Relaxed surfaces of TaPd2 (Immm)

Miller indices refer to the conventional cell with roughly a = 2.9 Å, b = 3.8 Å, c = 8.4 Å. A slab's termination, or an adsorbate's site, needn't be the most stable one. Unless it was free, the lattice is the bulk crystal's, which may come from another functional.

A (110) slab (8 Pd and 4 Ta atoms), relaxed in RPBE:
12
Lattice="4.8602 0 0 -2.4301 4.284 0 0 0 21.9083" pbc="T T F"
Pd 2.582 1.393 7.45
Pd 0.152 2.892 7.45
Ta 0.197 0 7.559
Ta 3.091 0 9.752
Pd 0.672 1.4 9.776
Pd 3.103 2.884 9.776
Pd 3.766 1.4 12.133
Pd 1.335 2.884 12.133
Ta 1.347 0 12.156
Ta 4.241 0 14.35
Pd 1.856 1.393 14.458
Pd -0.574 2.892 14.458

A (110) slab with O added as an adsorbate (1 O, 24 Pd and 12 Ta atoms), relaxed in RPBE with the first 18 atoms held:
37
Lattice="-7.2903 4.284 0 -7.2903 -4.284 0 0 0 21.9083" pbc="T T F"
Pd -9.568 -2.892 6.2
Pd -11.998 -1.393 6.2
Pd -7.138 -1.393 6.2
Pd -11.998 1.393 6.2
Pd -7.138 1.393 6.2
Pd -9.568 2.892 6.2
Ta -14.383 0 6.309
Ta -9.523 0 6.309
Ta -4.663 0 6.309
Pd -6.618 -2.884 8.526
Pd -9.048 -1.4 8.526
Pd -4.188 -1.4 8.526
Ta -11.489 0 8.502
Ta -6.629 0 8.502
Ta -1.769 0 8.502
Pd -9.048 1.4 8.526
Pd -4.188 1.4 8.526
Pd -6.618 2.884 8.526
Pd -8.513 -2.906 10.878
Pd -10.918 -1.386 10.866
Pd -6.09 -1.404 10.884
Ta -13.426 0 10.912
Ta -8.526 0 10.932
Ta -3.772 0 10.907
Pd -10.918 1.386 10.866
Pd -6.089 1.404 10.884
Pd -8.513 2.905 10.878
Ta -11.258 0 13.103
Ta -1.52 0 13.109
Pd -6.409 -2.911 13.239
Pd -8.847 -1.385 13.191
Pd -3.952 -1.39 13.19
Pd -8.847 1.384 13.19
Pd -3.953 1.39 13.19
Pd -6.409 2.91 13.238
Ta -6.377 0 13.592
O -6.387 0.001 15.331
